Relaxed surfaces of Hf2CdO5 (Cc)

Miller indices refer to the conventional cell with roughly a = 11.2 Å, b = 5.4 Å, c = 7.4 Å, beta = 110.9°. A slab's termination, or an adsorbate's site, needn't be the most stable one. Unless it was free, the lattice is the bulk crystal's, which may come from another functional.

A (11-1) slab (6 Cd, 12 Hf and 30 O atoms), relaxed in r2SCAN with the first 16 atoms held:
48
Lattice="6.2234 0 0 1.4852 7.8628 0 0 0 26.9555" pbc="T T F"
O 4.496 4.423 11.79
O 1.408 3.631 11.963
Hf 5.796 2.836 12.153
O 0.294 0.832 12.425
Hf 2.66 5.099 12.692
O 3.898 1.801 12.767
Cd 5.584 7.372 12.962
O 7.335 6.141 13.53
O 3.663 6.712 13.553
O 5.715 3.092 14.134
Hf 0.769 0.054 14.299
O 3.009 4.173 14.546
Hf 3.9 2.274 14.757
O 5.054 0.56 15.139
O 2.076 1.368 15.077
Cd 6.748 4.622 15.166
O 0.476 2.019 7.458
O 3.574 1.591 7.665
Hf 1.863 0.656 8.017
O 4.012 6.596 8.232
Hf 5.095 2.619 8.404
O 1.484 7.351 8.541
Cd 1.768 5.155 8.551
O 5.994 4.458 8.934
O 3.463 3.933 9.174
Hf 4.595 5.627 9.827
O 1.735 0.956 9.938
O 5.293 1.888 10.278
Hf 7.686 7.758 10.449
Cd 2.922 2.46 10.799
O 5.881 6.887 10.833
O 2.671 6.144 10.915
O 2.198 6.764 16.147
Hf 3.475 5.176 16.334
O 5.304 5.97 16.371
O 4.246 3.192 16.704
O 1.577 3.939 16.942
Hf 6.643 7.466 17.043
Cd 1.821 1.493 17.287
O 6.064 1.218 17.938
O 3.621 0.542 18.066
O 3.274 5.359 18.385
Hf 4.56 2.481 18.511
Hf 1.516 4.333 18.818
O 7.017 6.296 18.76
Cd 4.988 6.1 19.178
O 2.745 2.836 19.359
O 5.832 3.775 19.376

A (010) slab (8 Cd, 16 Hf and 40 O atoms), relaxed in r2SCAN:
64
Lattice="7.4225 0 0 -3.4084 10.4704 0 0 0 25.0721" pbc="T T F"
O -1.951 9.563 7.493
O 1.495 4.227 7.695
O -0.663 5.85 7.666
O 2.087 10.161 7.769
O 3.353 1.854 7.913
Cd 1.306 6.644 8.317
Cd -1.656 7.594 8.337
Hf 3.937 10.436 8.508
Hf 0.187 10.456 8.468
Hf 3.171 3.675 8.637
Hf -0.321 4.046 8.566
O -0.272 1.949 8.856
O 5.116 4.132 9.258
O 0.505 8.453 9.315
O 2.881 5.733 9.487
O -1.666 10.382 9.819
O 3.314 9.387 10.204
O 4.366 0.496 10.277
O 2.338 3.304 10.329
O 0.034 4.955 10.296
O -2.083 7.201 10.512
Cd 6.217 1.542 10.986
Hf 5.442 5.235 11.128
Hf 1.413 9.01 11.077
Hf 1.936 5.197 11.195
Cd 2.425 1.445 11.309
Hf -2.285 9.054 11.321
O 1.603 7.121 11.764
O 5.927 3.364 12.026
O -0.392 9.323 12.14
O 0.541 0.578 12.188
O 3.705 4.992 12.247
O 2.001 10.227 12.825
O 1.312 4.088 12.932
O -1.163 5.813 12.884
O 4.222 8.599 13.046
O 3.308 1.886 13.308
Hf -0.581 3.818 13.751
Cd 0.721 6.68 13.763
Hf 7.146 0 13.944
Hf 0.232 10.433 13.878
Hf 3.117 3.775 13.995
Cd 4.513 6.777 14.086
O -0.379 1.966 14.56
O 0.633 8.539 14.743
O 2.662 5.732 14.795
O -1.67 10.19 14.776
O 5.019 4.152 14.868
O 0.038 5.147 15.253
O 4.585 0.498 15.585
O 2.209 3.217 15.757
O 3.412 9.367 15.814
O -1.976 7.184 16.216
Hf 1.467 8.91 16.435
Hf -2.026 9.281 16.506
Hf 1.892 5.22 16.604
Hf 5.641 5.201 16.564
Cd 0.048 2.359 16.735
Cd 3.01 1.409 16.755
O 1.649 7.09 17.159
O 3.792 4.926 17.303
O 1.041 0.614 17.406
O -0.209 9.462 17.377
O -0.246 4.327 17.579

A (10-1) slab (6 Cd, 12 Hf and 30 O atoms), relaxed in r2SCAN with the first 16 atoms held:
48
Lattice="5.4019 0 0 0 11.0112 0 0 0 24.6158" pbc="T T F"
O 1.724 4.776 11.029
O 0.977 10.281 11.029
O 3.571 0.342 11.77
O 4.532 5.847 11.77
Hf 0.001 3.78 11.898
Hf 2.7 9.285 11.898
O 0.61 1.927 12.382
O 2.091 7.432 12.382
Hf 5.351 0.003 12.718
Hf 2.751 5.508 12.718
O 3.686 3.654 12.913
O 4.417 9.159 12.913
Cd 2.664 1.838 13.277
Cd 0.037 7.343 13.277
O 0.95 4.705 13.587
O 1.751 10.211 13.587
O 3.599 3.275 7.674
O 4.504 8.781 7.674
O 0.787 4.51 8.215
O 1.914 10.016 8.215
Hf 5.245 2.677 8.568
Hf 2.858 8.182 8.568
O 4.844 0.682 8.813
O 3.259 6.188 8.813
Hf 2.568 4.243 9.037
Hf 0.133 9.748 9.037
Cd 2.754 0.643 9.512
Cd 5.349 6.149 9.512
O 1.637 2.427 9.558
O 1.064 7.932 9.558
O 4.383 3.478 10.191
O 3.719 8.984 10.191
O 4.301 0.411 14.58
O 3.802 5.917 14.58
O 1.668 1.475 15.289
O 1.033 6.981 15.289
Hf 0.158 4.997 15.485
Hf 2.543 10.503 15.485
Hf 5.222 1.104 16.143
Hf 2.881 6.609 16.143
O 4.927 3.169 16.174
O 3.176 8.675 16.174
Cd 2.757 2.887 16.58
O 1.9 4.842 16.581
Cd 5.346 8.393 16.58
O 0.801 10.348 16.581
O 3.497 0.7 17.05
O 4.606 6.206 17.05

A (310) slab (16 Cd, 32 Hf and 80 O atoms), relaxed in r2SCAN with the first 50 atoms held:
128
Lattice="9.8535 0 0 -3.0237 14.5338 0 0 0 26.726" pbc="T T F"
O 3.165 2.58 11.558
Hf 0.996 2.658 11.644
Hf 0.238 6.291 11.643
O 1.653 9.846 11.558
Hf -0.516 9.925 11.644
Hf -1.273 13.558 11.643
Hf 4.401 0.918 11.915
O 1.581 4.712 11.859
Hf 2.889 8.185 11.915
O 0.069 11.979 11.859
Hf 3.728 4.569 11.97
Hf 2.216 11.836 11.97
Cd 7.244 2.633 12.067
Cd 6.55 6.279 12.108
Cd 5.733 9.899 12.067
Cd 5.038 13.546 12.108
O 5.682 4.162 12.419
O 4.17 11.429 12.419
O 4.015 6.547 12.618
O 2.503 13.814 12.618
O 2.743 0.177 12.94
O 8.599 5.864 12.919
O 1.231 7.444 12.94
O 7.087 13.131 12.919
O 7.869 0.826 13.363
O 6.357 8.093 13.363
O 0.504 2.439 13.581
O -1.008 9.706 13.581
O 5.216 1.678 13.76
O 3.704 8.945 13.76
O 3.606 4.147 14.009
O 2.095 11.414 14.009
O 7.607 3.504 14.49
O 6.095 10.771 14.49
Hf 5.438 3.582 14.576
Hf 4.681 7.215 14.575
Hf 3.926 10.849 14.576
Hf 3.169 14.482 14.575
Hf 8.843 1.842 14.847
O 6.023 5.636 14.791
Hf 7.331 9.109 14.847
O 4.511 12.903 14.791
Hf 8.17 5.493 14.901
Hf 6.658 12.76 14.901
Cd 1.833 3.557 14.999
Cd 1.138 7.203 15.039
Cd 0.321 10.824 14.999
Cd -0.373 14.47 15.039
O 0.27 5.086 15.35
O -1.242 12.353 15.35
O 1.288 0.349 7.864
O 0.133 7.861 7.917
O 3.489 14.006 7.943
O 4.696 1.963 8.013
O 7.773 5.511 7.976
O 4.884 7.085 8.01
O 3.402 10.116 8.279
O 5.722 11.114 8.435
O 8.502 1.721 8.605
Cd 2.709 1.785 8.562
Hf 5.004 8.929 8.721
O 7.136 8.935 8.675
Hf 6.346 1.42 8.778
Hf 5.802 5.44 8.825
Cd 1.532 9.157 8.758
Hf 4.022 12.317 8.759
Hf -1.367 7.26 8.902
Hf 9.771 0.186 9.149
Hf 8.768 3.802 9.108
O 6.745 3.522 9.216
O -0.241 10.656 9.231
Hf -2.252 10.913 9.159
Cd 0.48 12.743 9.187
O 1.081 3.269 9.254
Cd 2.061 5.281 9.295
O -1.945 12.895 9.724
O -0.286 5.622 9.771
O 5.24 13.423 9.913
O 4.156 4.912 9.958
O 2.497 12.221 10.002
O 6.68 6.57 10.074
O 1.993 7.168 10.424
O 0.342 14.472 10.435
O 4.475 8.801 10.623
O 6.019 1.248 10.716
O -0.739 8.057 10.834
O 0.655 0.766 10.923
O 8.997 3.294 11.06
O 7.498 10.525 11.066
O 0.166 0.18 15.501
O -1.34 7.521 15.492
O 3.181 6.682 15.838
O 1.673 13.991 15.817
O 7.199 1.061 15.935
O 5.653 8.367 15.875
O 2.464 1.728 16.222
O 0.964 9.001 16.222
O 4.96 3.342 16.493
O 3.395 10.636 16.454
O -0.157 2.62 16.617
O -1.711 9.893 16.662
O 8.049 5.263 16.859
O 6.56 12.327 16.998
O 0.672 11.698 17.314
Hf -1.377 11.801 17.297
Hf -0.088 4.501 17.543
Hf 0.773 0.876 17.594
O 2.176 4.402 17.568
Hf -0.8 8.121 17.592
Hf 3.428 2.62 17.677
Hf 2.808 6.357 17.746
Hf 1.905 9.925 17.664
Cd 4.76 13.184 17.829
Hf 1.33 13.737 17.762
O 0.589 6.513 17.878
O -0.885 13.765 17.855
Cd 7.406 2.06 17.95
Cd 5.323 8.175 18.023
O 4.603 1.116 18.317
O 3.073 8.37 18.301
O 8.882 0.45 18.395
Cd 6.68 5.381 18.523
O 4.595 5.963 18.464
O 7.363 7.63 18.503
O 2.85 12.869 18.542
O 0.208 9.381 18.711
O 1.801 2.003 18.767
O 8.347 3.825 18.861

A (11-2) slab (24 Cd, 48 Hf and 120 O atoms), relaxed in r2SCAN with the first 81 atoms held:
192
Lattice="11.063 0 0 1.4499 18.6138 0 0 0 27.2943" pbc="T T F"
Cd 8.58 6.166 11.629
Cd 9.063 12.371 11.629
Cd 9.546 18.575 11.629
O 5.018 1.292 11.696
Cd 2.861 3.092 11.671
O 5.501 7.497 11.696
Cd 3.344 9.296 11.671
O 5.984 13.702 11.696
Cd 3.828 15.501 11.671
O 4.597 4.422 12.164
Hf 0.767 6.112 12.207
O 5.081 10.627 12.164
Hf 1.251 12.316 12.207
O 5.564 16.831 12.164
Hf 1.734 18.521 12.207
Hf 6.131 3.048 12.264
Hf 6.614 9.252 12.264
Hf 7.098 15.457 12.264
O 7.868 1.906 12.43
O 8.352 8.11 12.43
O 8.835 14.315 12.43
Hf 3.6 0.099 12.648
Hf 9.374 3.202 12.649
O 7.533 4.491 12.631
Hf 4.083 6.303 12.648
Hf 9.857 9.406 12.649
O 8.017 10.695 12.631
Hf 4.566 12.508 12.648
Hf 10.341 15.611 12.649
O 8.5 16.9 12.631
O 10.781 1.781 12.854
O 11.264 7.986 12.854
O 11.747 14.19 12.854
O 10.315 5.072 13.226
O 10.798 11.277 13.226
O 11.281 17.482 13.226
O 3.035 2.047 13.616
O 3.518 8.251 13.616
O 4.001 14.456 13.616
O 2.292 5.719 13.678
O 2.776 11.924 13.678
O 3.259 18.128 13.678
O 5.972 2.709 14.332
O 6.456 8.914 14.332
O 6.939 15.118 14.332
O 4.609 0.102 14.373
O 5.093 6.306 14.373
O 5.576 12.511 14.373
Cd 0.99 2.005 14.687
Cd 6.818 5.135 14.729
Cd 1.473 8.209 14.687
Cd 7.301 11.34 14.729
Cd 1.956 14.414 14.687
Cd 7.784 17.544 14.729
O 8.974 3.336 14.754
O 9.457 9.54 14.754
O 9.941 15.745 14.754
O 8.071 0.261 15.222
O 8.554 6.466 15.222
O 9.037 12.67 15.222
Hf 4.24 1.95 15.265
Hf 10.088 5.091 15.323
Hf 4.724 8.155 15.265
Hf 10.571 11.296 15.323
Hf 5.207 14.36 15.265
Hf 11.054 17.5 15.323
O 0.762 3.949 15.488
O 1.245 10.154 15.488
O 1.728 16.358 15.488
O 11.006 0.329 15.689
Hf 7.556 2.142 15.706
Hf 2.267 5.245 15.707
O 11.49 6.534 15.689
Hf 8.039 8.347 15.706
Hf 2.751 11.45 15.707
O 11.973 12.739 15.689
Hf 8.523 14.551 15.706
Hf 3.234 17.654 15.707
O 3.674 3.825 15.912
O 4.157 10.029 15.912
O 4.641 16.234 15.912
O 7.284 16.753 7.532
O 8.617 2.165 8.142
O 5.993 2.931 8.068
O 9.608 4.848 8.261
O 10.137 10.794 8.266
O 10.513 17.085 8.289
Cd 10.005 0.746 8.421
O 7.89 8.416 8.367
Cd 4.457 4.327 8.617
O 8.457 14.364 8.619
Cd 5.449 16.758 8.595
O 2.312 18.155 8.637
O 3.874 0.258 8.741
O 1.638 5.566 8.704
Cd 9.334 6.897 8.688
O 2.307 11.724 8.728
O 4.508 6.428 8.754
O 5.063 12.637 8.758
O 0.76 2.52 8.896
O 1.385 8.734 8.912
O 1.595 14.778 8.939
Hf 8.584 16.598 8.87
Hf 7.972 3.686 8.985
Cd 4.488 10.681 9.022
Cd 10.475 13.954 9.14
Hf 2.591 7.196 9.239
Hf 8.533 10.177 9.24
Hf 3.133 13.521 9.244
Hf 2.091 1.061 9.265
Hf 11.797 10.559 9.408
O 4.584 14.985 9.428
Hf 5.477 1.454 9.451
Hf 11.213 4.356 9.479
O 4.18 8.732 9.51
Hf 12.08 16.717 9.546
O 3.571 2.6 9.621
Hf 6.085 7.546 9.577
Hf 6.693 13.732 9.563
O 7.267 5.957 9.701
O 8.166 18.468 9.713
O 7.727 11.991 9.799
O 6.751 9.399 10.273
O 7.177 15.647 10.254
O 6.645 2.938 10.375
O 11.121 12.425 10.539
O 9.425 3.678 10.616
O 10.618 6.318 10.566
O 9.909 9.795 10.634
O 10.472 15.869 10.629
O 11.538 18.575 10.607
O 2.047 0.681 11.225
O 2.571 6.914 11.236
O 3.048 13.107 11.202
O 1.158 4.331 11.291
O 1.648 10.508 11.281
O 2.174 16.715 11.253
O 2.731 0.913 16.306
O 3.131 7.115 16.344
O 3.636 13.34 16.268
O 7.303 10.248 16.64
O 6.72 13.732 16.61
O 5.778 1.391 16.666
O 6.908 4.047 16.703
O 6.215 7.604 16.663
O 7.872 16.42 16.67
O 9.786 4.869 17.308
O 10.257 10.711 17.342
O 8.638 2.222 17.447
O 10.796 17.131 17.352
O 8.964 8.319 17.491
O 9.376 14.412 17.496
Cd 10.704 7.155 17.701
O 2.54 11.488 17.82
Cd 5.844 16.604 17.824
O 2.988 17.634 17.795
Cd 4.9 4.075 17.944
O 1.579 5.443 18.022
Cd 5.123 10.406 18.063
Hf 2.446 0.861 18.283
Hf 2.899 7.19 18.327
Hf 8.331 10.253 18.273
Hf 3.481 13.478 18.274
O 0.889 2.126 18.399
Hf 11.233 3.911 18.367
Hf 0.904 10.488 18.361
Hf 8.016 4.003 18.503
O 4.918 14.759 18.451
Hf 9.003 16.321 18.458
Hf 5.716 1.1 18.636
O 3.875 2.268 18.579
Hf 6.144 7.338 18.629
O 1.245 8.46 18.633
Hf 6.731 13.594 18.592
Hf 12.276 16.611 18.648
Cd 9.403 0.718 18.693
O 4.266 8.536 18.672
O 4.469 6.025 18.796
O 1.966 14.627 18.784
O 5.076 12.321 18.946
O 8.598 18.321 18.904
O 5.591 18.42 18.908
O 7.343 5.844 18.988
O 7.963 12.047 18.965
Cd 10.798 13.582 19.025
O 6.948 9.109 19.195
O 6.57 2.833 19.273
O 7.468 15.307 19.294
O 10.613 15.72 19.539
O 9.797 3.819 19.621
O 11.374 11.615 19.726
O 12.182 18.142 19.774
